Relaxed structures from a DFT study of interstitial H in amorphous Ga-Zn oxide (Ga:Zn = 1:1)

They can include metastable forms and reference structures, such as a clean host or a free molecule. Learned potentials proposed many of the starting structures, and made any amorphous part.

A periodic cell (Ga36HO90Zn36, charge -1), relaxed in r2SCAN:
163
Lattice="12.6926 0 0 0 12.6926 0 0 0 12.6926" pbc="T T T"
O 4.288 9.47 0.038
Zn 10.711 2.743 0.133
O 10.996 7.885 0.115
O 5.603 3.009 0.182
O 7.605 0.009 0.312
Ga 7.382 6.752 0.327
O 2.037 3.452 0.444
O 11.673 4.792 0.399
O 4.301 12.642 0.474
O 8.713 2.969 0.653
Ga 2.538 9.265 0.737
Zn 7.26 10.764 0.767
Ga 1.22 1.867 0.876
O 8.92 5.893 0.876
O 9.249 10.44 1.101
Ga 8.201 1.339 1.388
O 12.172 2.302 1.389
O 4.033 5.395 1.534
O 6.095 7.256 1.532
Ga 5.15 8.809 1.498
O 2.229 10.978 1.471
O 11.928 11.741 1.5
O 0.627 8.885 1.602
Ga 3.321 12.414 1.984
Ga 5.798 3.014 2.055
Ga 10.146 11.679 2.089
Zn 2.831 4.08 2.153
O 3.433 8.329 2.168
O 6.093 10.186 2.24
Ga 0.575 10.676 2.183
O 9.682 0.737 2.276
O 2.108 1.094 2.316
Zn 12.141 4.246 2.26
Zn 8.716 4.496 2.296
O 6.704 4.576 2.337
O 6.799 1.589 2.554
Ga 5.414 5.899 2.609
Ga 12.543 7.895 2.928
Zn 11.095 1.843 3.018
O 4.308 3.049 3.147
O 10.401 3.659 3.106
O 1.248 3.935 3.242
O 12.324 6.028 3.181
O 10.839 8.272 3.397
O 4.208 12.142 3.615
Zn 6.027 0.31 3.813
Ga 2.849 7.908 3.848
Zn 1.566 2.072 3.909
O 10.294 11.402 3.949
O 8.789 5.564 4.015
Zn 10.448 6.509 4.011
O 7.92 8.756 3.975
Ga 6.751 10.123 3.998
O 0.602 10.764 3.975
O 7.571 11.808 4.003
O 5.559 6.764 4.184
O 12.469 1.317 4.327
Ga 1.137 5.53 4.322
O 2.927 6.109 4.293
O 1.023 7.853 4.344
Zn 9.706 9.395 4.333
Zn 7.463 6.942 4.528
Zn 12.087 12.034 4.571
Ga 4.442 2.803 4.965
Zn 9.93 4.151 4.962
O 3.104 9.323 4.961
Ga 3.871 10.986 5.065
Ga 8.929 11.894 5.241
O 5.744 1.552 5.323
Zn 1.189 9.602 5.441
O 2.754 2.212 5.49
O 5.64 10.522 5.467
Zn 4.416 6.235 5.635
O 0.706 4.723 5.876
O 10.593 2.702 5.995
O 4.689 4.317 6.006
O 10.605 5.889 5.95
O 9.243 10.237 6.019
Ga 12.062 1.65 6.16
O 7.716 6.942 6.448
O 2.66 11.591 6.353
O 11.782 12.495 6.413
O 8.49 0.369 6.589
Zn 2.337 0.793 6.832
Zn 1.88 3.585 6.812
Ga 6.621 1.503 6.928
O 12.57 9.575 6.857
Zn 12.076 5.37 7.088
Ga 9.329 6.509 7.111
O 4.683 7.296 7.215
O 0.754 2.02 7.288
O 7.83 2.873 7.305
Zn 9.529 1.954 7.398
Zn 6.05 10.772 7.378
Ga 9.342 9.693 7.75
Ga 12.173 11.243 7.683
Ga 4.692 4.112 7.829
Zn 6.492 7.119 7.851
O 6.195 0.013 7.985
O 5.35 2.425 8.139
O 0.444 6.656 8.117
O 9.862 7.98 8.125
Ga 0.487 8.44 8.217
O 2.955 4.08 8.348
Ga 2.823 11.087 8.307
O 8.988 5.25 8.431
Ga 3.926 8.426 8.436
O 2.224 9.104 8.36
O 4.517 10.194 8.35
O 7.71 10.3 8.447
Zn 8.211 12.221 8.398
O 3.226 0.285 8.498
O 10.544 10.914 8.523
Ga 7.529 4.094 8.645
O 10.773 1.417 8.722
O 11.603 4.363 8.731
O 5.995 5.132 8.661
O 0.93 11.377 8.814
Ga 4.812 0.953 9.129
Zn 12.476 2.531 9.2
O 7.157 7.613 9.641
Zn 0.271 5.539 9.66
H 0.551 1.164 9.827
Ga 10.047 4.411 9.852
Zn 9.143 7.422 9.91
O 12.594 8.933 9.913
O 8.524 0.329 10.102
O 4.182 7.612 10.061
Ga 2.788 3.678 10.191
Zn 11.045 10.186 10.242
O 8.211 3.569 10.253
Zn 5.639 6.368 10.322
Zn 1.988 0.549 10.381
Ga 10.101 1.285 10.414
O 0.975 3.804 10.372
Zn 7.308 9.411 10.396
Ga 1.215 10.301 10.542
O 3.449 2.002 10.553
O 2.801 11.318 10.561
O 5.601 0.579 10.732
O 10.131 6.021 10.815
O 9.452 9.301 10.775
O 10.705 3.012 10.912
O 3.672 5.1 10.973
Zn 2.667 6.96 10.956
Ga 7.181 12.532 11.24
O 0.882 6.357 11.365
O 6.55 10.79 11.495
O 12.364 10.921 11.457
Zn 12.668 8.052 11.815
O 1.771 8.879 11.794
Zn 4.411 11.167 11.761
O 6.492 5.551 11.909
O 10.648 0.637 12.05
Zn 7.446 3.747 12.018
Zn 4.553 1.537 12.133
Zn 0.737 4.559 12.213
O 1.104 0.589 12.286
Ga 12.182 12.445 12.42
Zn 4.672 4.765 12.543
O 7.795 8.444 12.533
Ga 10.484 6.09 12.625
Ga 9.536 9.031 12.625

A periodic cell (Ga36HO90Zn36, charge -1), relaxed in HSE06:
163
Lattice="12.6926 0 0 0 12.6926 0 0 0 12.6926" pbc="T T T"
O 4.281 9.469 0.047
Zn 10.705 2.735 0.13
O 10.993 7.881 0.105
O 5.6 3.011 0.193
O 7.606 0.009 0.313
Ga 7.382 6.755 0.335
O 11.674 4.802 0.4
O 2.021 3.448 0.452
O 4.287 12.642 0.469
O 8.708 2.961 0.654
Ga 2.532 9.27 0.742
Zn 7.265 10.759 0.762
Ga 1.211 1.865 0.881
O 8.918 5.894 0.871
O 9.256 10.438 1.098
Ga 8.197 1.338 1.388
O 12.167 2.305 1.389
O 4.037 5.388 1.539
O 6.088 7.256 1.529
Ga 5.141 8.805 1.501
O 2.227 10.976 1.484
O 11.924 11.733 1.488
O 0.62 8.889 1.615
Ga 3.318 12.414 1.982
Ga 5.802 3.019 2.059
Zn 2.835 4.067 2.148
Ga 10.148 11.684 2.077
O 3.424 8.327 2.164
O 6.094 10.172 2.237
Ga 0.57 10.677 2.183
O 9.681 0.737 2.266
O 2.115 1.1 2.311
Zn 12.142 4.253 2.258
Zn 8.719 4.509 2.302
O 6.704 4.577 2.339
O 6.797 1.592 2.55
Ga 5.416 5.896 2.606
Ga 12.539 7.898 2.935
Zn 11.091 1.85 3.016
O 10.407 3.667 3.11
O 4.318 3.054 3.154
O 1.253 3.934 3.245
O 12.343 6.032 3.191
O 10.842 8.264 3.414
O 4.208 12.14 3.608
Zn 6.026 0.321 3.818
Ga 2.833 7.92 3.84
Zn 1.563 2.067 3.909
O 10.276 11.41 3.938
O 8.8 5.567 4.019
Zn 10.467 6.501 4.029
O 7.905 8.762 3.987
Ga 6.738 10.124 3.997
O 0.586 10.777 3.969
O 7.556 11.805 4.016
O 5.564 6.742 4.183
O 12.464 1.313 4.329
Ga 1.146 5.519 4.321
O 2.916 6.131 4.298
O 1.019 7.874 4.34
Zn 9.69 9.403 4.308
Zn 7.464 6.939 4.532
Zn 12.064 12.036 4.57
O 3.102 9.335 4.94
Ga 4.439 2.809 4.969
Zn 9.928 4.144 4.965
Ga 3.869 10.99 5.06
Ga 8.916 11.886 5.242
O 5.746 1.567 5.326
Zn 1.184 9.611 5.424
O 2.759 2.205 5.49
O 5.631 10.521 5.462
Zn 4.412 6.238 5.633
O 0.726 4.739 5.884
O 10.598 2.683 5.983
O 4.669 4.317 6.015
O 10.602 5.876 5.962
O 9.258 10.239 6.012
Ga 12.067 1.641 6.16
O 7.723 6.931 6.45
O 2.676 11.592 6.358
O 11.805 12.49 6.419
O 8.488 0.363 6.586
Zn 2.343 0.79 6.841
Zn 1.888 3.58 6.81
Ga 6.612 1.511 6.931
O 12.59 9.571 6.863
Zn 12.089 5.382 7.09
Ga 9.329 6.503 7.115
O 4.684 7.301 7.217
O 0.755 2.021 7.282
O 7.823 2.867 7.315
Zn 9.526 1.946 7.377
Zn 6.038 10.78 7.378
Ga 9.349 9.696 7.738
Ga 12.186 11.234 7.681
Ga 4.693 4.111 7.833
Zn 6.495 7.113 7.843
O 6.194 0.021 7.981
O 5.344 2.424 8.137
O 0.449 6.664 8.124
O 9.85 7.981 8.117
Ga 0.504 8.443 8.221
Ga 2.829 11.084 8.312
O 2.962 4.075 8.353
O 8.988 5.245 8.429
Ga 3.931 8.423 8.444
O 2.234 9.101 8.37
O 4.518 10.189 8.355
O 7.718 10.305 8.432
Zn 8.197 12.227 8.399
O 3.238 0.277 8.503
O 10.56 10.898 8.513
Ga 7.532 4.094 8.646
O 10.76 1.428 8.722
O 11.598 4.374 8.736
O 5.998 5.125 8.661
O 0.938 11.364 8.811
Ga 4.813 0.959 9.134
Zn 12.468 2.531 9.197
O 7.16 7.62 9.634
Zn 0.269 5.536 9.66
H 0.536 1.141 9.826
Ga 10.044 4.414 9.855
Zn 9.146 7.426 9.906
O 12.603 8.934 9.912
O 8.523 0.325 10.107
O 4.185 7.6 10.059
Ga 2.785 3.674 10.191
Zn 11.049 10.179 10.233
O 8.207 3.578 10.252
Zn 5.661 6.381 10.32
Zn 1.992 0.548 10.388
Ga 10.095 1.288 10.41
O 0.977 3.8 10.368
Zn 7.325 9.427 10.38
Ga 1.215 10.299 10.543
O 3.45 2.002 10.552
O 2.797 11.312 10.561
O 5.62 0.603 10.727
O 10.118 6.018 10.819
O 9.455 9.301 10.78
O 10.69 3.013 10.911
O 3.657 5.089 10.987
Zn 2.678 6.943 10.964
Ga 7.181 12.536 11.245
O 0.884 6.355 11.358
O 12.365 10.924 11.446
O 6.554 10.796 11.489
Zn 12.674 8.048 11.807
O 1.768 8.885 11.805
Zn 4.402 11.159 11.769
O 6.491 5.56 11.915
O 10.656 0.638 12.035
Zn 7.447 3.752 12.02
Zn 4.563 1.537 12.13
Zn 0.735 4.559 12.207
O 1.095 0.592 12.293
Ga 12.181 12.442 12.409
Zn 4.679 4.769 12.545
O 7.805 8.439 12.54
Ga 10.481 6.089 12.623
Ga 9.538 9.028 12.626

A periodic cell (Ga36HO90Zn36, charge +1), relaxed in r2SCAN:
163
Lattice="12.6926 0 0 0 12.6926 0 0 0 12.6926" pbc="T T T"
Zn 3.978 4.323 0.007
O 4.261 9.369 0.037
Zn 10.687 2.774 0.138
O 5.506 3.055 0.2
O 10.982 7.884 0.155
O 7.616 0.029 0.296
Ga 7.371 6.772 0.265
O 11.642 4.781 0.414
O 4.306 12.568 0.422
O 2.061 3.57 0.487
O 8.676 2.998 0.638
Ga 1.261 1.929 0.817
Ga 2.515 9.227 0.767
Zn 7.254 10.813 0.797
O 8.884 5.917 0.904
O 9.241 10.461 1.125
Ga 8.194 1.367 1.382
O 12.206 2.307 1.351
O 2.199 10.981 1.402
O 6.099 7.239 1.489
Ga 5.14 8.779 1.514
O 11.942 11.782 1.489
O 3.969 5.412 1.576
O 0.624 8.878 1.611
Ga 3.33 12.374 1.951
Ga 5.761 3.01 2.072
Ga 10.154 11.716 2.08
O 2.129 1.088 2.222
O 3.425 8.339 2.216
O 6.081 10.173 2.226
Ga 0.565 10.679 2.17
O 9.681 0.768 2.268
Zn 12.121 4.243 2.278
Zn 8.691 4.5 2.314
O 6.685 4.555 2.335
Zn 2.8 4.238 2.447
O 6.749 1.559 2.51
Ga 5.426 5.893 2.566
Ga 12.523 7.881 2.924
Zn 11.127 1.845 3
O 10.387 3.643 3.111
O 4.274 3.033 3.178
O 12.279 6.022 3.188
O 1.176 3.904 3.323
O 10.824 8.274 3.383
O 4.175 12.107 3.604
Zn 6.007 0.269 3.775
Zn 1.593 2.007 3.864
Ga 2.848 7.875 3.884
O 10.303 11.415 3.934
O 8.75 5.542 4.044
Zn 10.376 6.529 4.004
O 7.901 8.723 3.975
Ga 6.741 10.095 3.989
O 0.613 10.762 3.963
O 7.561 11.785 3.985
O 5.516 6.753 4.16
O 12.491 1.304 4.322
O 2.88 6.058 4.3
Zn 9.677 9.395 4.297
Ga 1.055 5.56 4.373
O 1 7.812 4.354
Zn 7.418 6.923 4.569
Zn 12.089 12.022 4.577
Ga 4.439 2.738 4.984
Zn 9.953 4.143 4.972
O 3.069 9.297 5.007
Ga 3.86 10.957 5.079
Ga 8.93 11.891 5.204
O 5.76 1.501 5.301
Zn 1.147 9.57 5.416
O 2.732 2.16 5.508
O 5.631 10.48 5.455
Zn 4.403 6.194 5.626
O 0.655 4.733 5.921
O 10.658 2.722 6.039
O 4.684 4.274 5.993
O 10.55 5.903 5.955
O 9.243 10.238 5.994
Ga 12.117 1.651 6.153
O 2.718 11.598 6.42
O 11.837 12.505 6.42
O 7.656 6.971 6.505
O 8.534 0.362 6.575
Zn 1.848 3.568 6.77
Zn 2.367 0.787 6.913
Ga 6.711 1.438 6.862
O 12.622 9.613 6.902
Zn 12.048 5.495 7.081
Ga 9.267 6.482 7.133
O 7.876 2.818 7.324
O 4.631 7.216 7.254
Zn 9.595 1.923 7.405
O 0.744 2.013 7.398
Zn 6.09 10.654 7.358
Ga 9.397 9.681 7.706
Ga 12.221 11.284 7.712
Ga 4.678 4.004 7.793
Zn 6.419 6.939 7.915
O 6.259 12.617 7.919
O 5.39 2.343 8.078
O 0.502 6.676 8.129
O 9.948 7.97 8.068
O 2.945 3.974 8.32
Ga 0.484 8.454 8.251
Ga 2.86 11.06 8.336
O 4.544 10.13 8.355
Zn 8.279 12.155 8.373
O 8.885 5.25 8.465
Ga 3.915 8.377 8.473
O 2.215 9.125 8.548
O 7.759 10.233 8.459
O 10.558 10.937 8.503
O 3.262 0.266 8.608
Ga 7.497 4.004 8.671
O 11.497 4.515 8.729
O 5.933 5.037 8.707
O 10.862 1.409 8.769
O 0.953 11.466 8.886
Ga 4.959 0.821 9.027
Zn 12.313 2.719 9.077
O 7.358 7.615 9.627
Zn 0.194 5.565 9.672
Ga 9.952 4.457 9.889
Zn 9.503 7.577 9.913
O 12.539 8.948 9.934
O 8.571 0.291 10.068
Ga 2.678 3.566 10.116
O 4.161 7.491 10.071
O 8.193 3.496 10.276
O 0.863 3.678 10.32
H 7.182 6.956 10.33
Zn 11.078 10.337 10.261
Ga 10.075 1.33 10.432
Zn 5.181 5.892 10.444
Zn 7.445 9.465 10.439
Ga 1.233 10.253 10.534
Zn 2.312 0.379 10.618
O 2.872 11.194 10.602
O 5.693 0.671 10.678
O 3.387 2.001 10.708
O 9.533 9.373 10.813
O 10.695 3.055 10.9
O 10.141 6.051 10.854
O 3.52 4.986 10.984
Zn 2.564 7.086 10.969
Ga 7.222 12.546 11.223
O 0.826 6.328 11.346
O 6.551 10.813 11.484
O 12.429 10.961 11.481
O 6.667 5.659 11.666
Zn 12.616 8.046 11.826
O 1.744 8.824 11.809
Zn 4.491 11.037 11.786
Zn 7.371 3.819 12.034
O 10.636 0.662 12.053
O 1.03 0.767 12.091
Zn 4.665 1.477 12.141
Zn 0.668 4.538 12.182
Ga 12.184 12.495 12.419
O 7.812 8.468 12.47
Ga 10.453 6.092 12.678
Ga 9.544 9.051 12.674

A periodic cell (Ga36HO90Zn36, charge +1), relaxed in HSE06:
163
Lattice="12.6926 0 0 0 12.6926 0 0 0 12.6926" pbc="T T T"
Zn 3.977 4.323 0.011
O 4.254 9.374 0.047
Zn 10.685 2.772 0.133
O 10.979 7.881 0.149
O 5.5 3.052 0.21
O 7.615 0.03 0.298
Ga 7.369 6.775 0.262
O 11.645 4.791 0.412
O 4.292 12.572 0.423
O 2.056 3.564 0.492
O 8.672 2.992 0.635
Ga 1.255 1.928 0.823
Ga 2.512 9.237 0.776
Zn 7.261 10.806 0.794
O 8.881 5.918 0.891
O 9.25 10.459 1.121
Ga 8.192 1.368 1.381
O 12.205 2.313 1.351
O 2.197 10.98 1.425
O 6.087 7.235 1.475
Ga 5.133 8.774 1.514
O 11.937 11.773 1.478
O 3.968 5.403 1.583
O 0.619 8.883 1.62
Ga 3.326 12.378 1.954
Ga 5.766 3.014 2.074
Ga 10.154 11.719 2.071
O 2.132 1.095 2.222
O 3.42 8.336 2.21
O 6.086 10.156 2.224
Ga 0.558 10.679 2.171
O 9.681 0.767 2.255
Zn 12.12 4.252 2.277
Zn 8.691 4.515 2.316
O 6.684 4.556 2.335
Zn 2.805 4.211 2.438
O 6.752 1.565 2.508
Ga 5.425 5.891 2.559
Ga 12.521 7.884 2.929
Zn 11.122 1.851 2.995
O 10.391 3.65 3.111
O 4.286 3.032 3.183
O 12.295 6.027 3.195
O 1.18 3.907 3.326
O 10.831 8.269 3.406
O 4.177 12.107 3.6
Zn 6.007 0.281 3.78
Zn 1.582 2.004 3.869
Ga 2.838 7.884 3.875
O 10.282 11.425 3.925
O 8.762 5.547 4.044
Zn 10.398 6.523 4.026
O 7.891 8.729 3.993
Ga 6.729 10.094 3.989
O 0.584 10.764 3.959
O 7.545 11.78 4
O 5.522 6.736 4.154
O 12.483 1.3 4.324
O 2.877 6.078 4.304
O 1 7.822 4.347
Zn 9.666 9.405 4.28
Ga 1.067 5.556 4.369
Zn 7.419 6.919 4.571
Zn 12.065 12.023 4.578
Ga 4.436 2.741 4.986
Zn 9.946 4.135 4.973
O 3.064 9.31 4.984
Ga 3.859 10.96 5.075
Ga 8.915 11.885 5.208
O 5.763 1.515 5.304
Zn 1.139 9.571 5.399
O 2.736 2.155 5.508
O 5.622 10.475 5.452
Zn 4.405 6.193 5.622
O 0.679 4.754 5.928
O 10.659 2.706 6.029
O 4.668 4.27 6
O 10.549 5.89 5.967
O 9.257 10.245 5.993
Ga 12.117 1.641 6.155
O 2.732 11.599 6.423
O 11.858 12.5 6.427
O 7.657 6.945 6.506
O 8.526 0.359 6.573
Zn 1.854 3.564 6.769
Zn 2.371 0.784 6.919
Ga 6.705 1.443 6.864
O 12.64 9.606 6.907
Zn 12.06 5.502 7.082
Ga 9.267 6.478 7.134
O 7.868 2.816 7.332
O 4.635 7.223 7.254
Zn 9.589 1.919 7.389
O 0.741 2.017 7.391
Zn 6.08 10.657 7.357
Ga 9.401 9.686 7.701
Ga 12.232 11.271 7.709
Ga 4.68 3.995 7.796
Zn 6.42 6.929 7.912
O 6.256 12.622 7.914
O 5.385 2.336 8.077
O 0.501 6.685 8.136
O 9.927 7.972 8.063
O 2.954 3.961 8.326
Ga 0.501 8.458 8.255
Ga 2.864 11.058 8.336
O 4.543 10.127 8.358
O 7.766 10.239 8.45
Zn 8.259 12.161 8.378
O 8.889 5.248 8.465
Ga 3.92 8.376 8.474
O 2.227 9.122 8.549
O 10.575 10.921 8.497
O 3.27 0.259 8.61
Ga 7.504 4.008 8.671
O 11.498 4.522 8.733
O 5.935 5.025 8.703
O 10.85 1.422 8.768
O 0.962 11.454 8.88
Ga 4.96 0.817 9.026
Zn 12.305 2.728 9.07
O 7.353 7.614 9.633
Zn 0.206 5.565 9.669
Ga 9.955 4.46 9.89
Zn 9.488 7.57 9.908
O 12.556 8.949 9.936
O 8.566 0.296 10.073
Ga 2.68 3.562 10.119
O 4.162 7.486 10.065
O 8.195 3.506 10.273
O 0.869 3.682 10.318
H 7.175 6.965 10.339
Zn 11.082 10.322 10.255
Ga 10.072 1.334 10.427
Zn 5.176 5.883 10.439
Zn 7.455 9.472 10.434
Ga 1.233 10.258 10.536
Zn 2.312 0.375 10.631
O 2.868 11.193 10.606
O 5.697 0.67 10.672
O 3.38 1.997 10.713
O 9.536 9.366 10.816
O 10.686 3.056 10.896
O 10.139 6.049 10.854
O 3.526 4.974 10.985
Zn 2.571 7.111 10.983
Ga 7.222 12.55 11.229
O 0.837 6.332 11.344
O 6.559 10.818 11.482
O 12.43 10.968 11.468
O 6.666 5.669 11.664
Zn 12.623 8.042 11.824
O 1.744 8.833 11.822
Zn 4.489 11.036 11.794
O 10.646 0.665 12.037
Zn 7.376 3.829 12.032
O 1.024 0.764 12.104
Zn 4.67 1.476 12.136
Zn 0.673 4.545 12.179
Ga 12.182 12.491 12.413
O 7.82 8.466 12.475
Ga 10.451 6.092 12.673
Ga 9.547 9.047 12.673

A periodic cell (Ga36HO90Zn36, charge +1), relaxed in r2SCAN:
163
Lattice="12.6926 0 0 0 12.6926 0 0 0 12.6926" pbc="T T T"
O 4.356 9.392 0.099
O 7.674 0.038 0.239
O 5.636 3.036 0.211
Zn 10.656 2.96 0.231
O 10.993 7.923 0.176
O 1.989 3.413 0.411
O 11.635 4.81 0.444
Ga 7.385 6.754 0.366
O 4.297 12.618 0.429
O 8.711 2.995 0.654
Ga 1.157 1.826 0.787
Ga 2.6 9.199 0.782
Zn 7.262 10.854 0.798
O 8.912 5.901 0.94
O 9.226 10.447 1.14
O 12.116 2.256 1.316
Ga 8.197 1.357 1.369
O 2.239 10.95 1.409
O 11.955 11.718 1.437
O 4.045 5.401 1.56
O 6.162 7.251 1.631
O 0.656 8.843 1.602
Ga 5.202 8.792 1.586
Ga 3.316 12.396 1.952
Ga 5.784 3.007 2.093
Zn 2.815 4.067 2.09
Ga 10.18 11.688 2.068
O 9.72 0.751 2.18
O 2.029 1.033 2.227
Ga 0.593 10.651 2.156
Zn 12.136 4.255 2.305
O 3.477 8.348 2.262
O 6.136 10.211 2.258
Zn 8.694 4.529 2.382
O 6.695 4.55 2.43
O 6.774 1.546 2.51
Ga 5.414 5.889 2.667
Ga 12.543 7.889 2.949
Zn 11.103 1.841 3.006
O 4.25 3.021 3.133
O 10.401 3.655 3.141
O 1.245 3.909 3.208
O 12.331 6.029 3.228
O 10.85 8.312 3.422
O 4.172 12.164 3.606
Zn 6.008 0.327 3.835
Zn 1.571 2.034 3.854
Ga 2.82 7.93 3.915
O 0.624 10.817 3.948
O 10.319 11.465 3.938
Ga 6.788 10.158 4.009
O 8.8 5.585 4.085
Zn 10.434 6.566 4.056
O 7.981 8.82 4.09
O 7.577 11.851 4.054
O 5.564 6.761 4.243
Ga 1.139 5.465 4.332
O 2.887 6.125 4.336
O 12.456 1.356 4.361
O 0.994 7.912 4.377
Zn 9.772 9.453 4.416
Zn 7.467 6.987 4.572
Zn 12.107 12.072 4.585
Ga 4.365 2.844 4.965
Zn 9.968 4.182 5.013
O 3.063 9.35 5.037
Ga 3.833 11.01 5.06
Ga 8.968 11.954 5.244
O 5.735 1.655 5.27
Zn 1.127 9.63 5.414
O 5.608 10.524 5.419
O 2.693 2.196 5.503
Zn 4.382 6.268 5.672
O 0.653 4.624 5.858
O 4.577 4.343 6.039
O 10.61 5.982 5.994
O 10.645 2.775 6.114
O 9.471 10.381 6.119
Ga 12.099 1.685 6.207
O 2.7 11.636 6.425
O 7.746 7.101 6.486
O 11.882 12.507 6.458
O 8.493 0.445 6.569
Zn 2.346 0.826 6.901
Ga 6.554 1.618 6.892
Zn 1.873 3.595 6.863
O 12.635 9.611 6.951
Zn 12.091 5.408 7.065
Ga 9.351 6.647 7.147
O 4.64 7.325 7.259
Zn 5.989 10.668 7.297
O 0.736 2.034 7.443
Zn 9.523 1.967 7.44
O 7.828 2.899 7.362
Ga 12.314 11.287 7.74
O 6.022 0.048 7.827
Zn 6.472 7.174 7.845
Ga 9.373 9.814 7.84
Ga 4.647 4.179 7.868
O 5.306 2.481 8.119
O 0.593 6.599 8.057
O 9.935 8.109 8.186
Ga 0.523 8.373 8.222
Zn 7.869 12.229 8.213
Ga 2.874 11.124 8.347
O 2.921 4.076 8.414
O 8.951 5.385 8.45
O 4.517 10.173 8.366
O 7.668 10.286 8.392
Ga 3.922 8.415 8.541
O 3.195 0.316 8.62
Ga 7.534 4.17 8.651
O 5.984 5.174 8.676
O 2.206 9.14 8.651
O 10.85 1.425 8.759
O 11.534 4.496 8.764
O 10.68 11.09 8.766
O 0.989 11.472 8.947
Ga 4.824 1.014 9.13
Zn 12.332 2.681 9.158
O 7.171 7.657 9.638
Zn 0.281 5.559 9.661
Ga 10.327 0.043 9.83
O 8.497 0.126 9.888
Ga 9.99 4.553 9.876
Zn 9.144 7.501 9.941
O 12.643 8.754 9.934
O 4.208 7.56 10.123
Ga 2.736 3.61 10.241
O 0.897 3.642 10.347
O 8.26 3.673 10.263
Zn 5.719 6.413 10.348
Zn 11.216 9.965 10.382
Zn 7.262 9.391 10.474
Ga 1.421 10.03 10.504
Zn 2.287 0.347 10.58
O 3.479 1.97 10.618
O 2.937 11.165 10.608
O 5.764 0.746 10.671
H 10.212 2.38 10.697
O 9.476 9.379 10.807
O 10.1 6.105 10.882
O 10.769 3.118 10.976
Zn 2.693 6.867 11.049
O 3.569 5.035 11.051
Ga 7.244 12.527 11.178
O 0.827 6.273 11.372
O 6.538 10.821 11.505
O 10.76 0.124 11.563
O 12.643 10.609 11.585
O 1.911 8.659 11.839
Zn 4.503 11.059 11.827
O 6.485 5.566 11.939
Zn 7.442 3.765 12.025
Zn 0.041 8.014 11.976
O 1.022 0.657 12.053
Zn 4.69 1.526 12.153
Zn 0.69 4.513 12.205
Ga 12.28 12.228 12.315
O 7.799 8.422 12.488
Zn 4.678 4.775 12.559
Ga 10.465 6.145 12.689
Ga 9.52 9.058 12.657
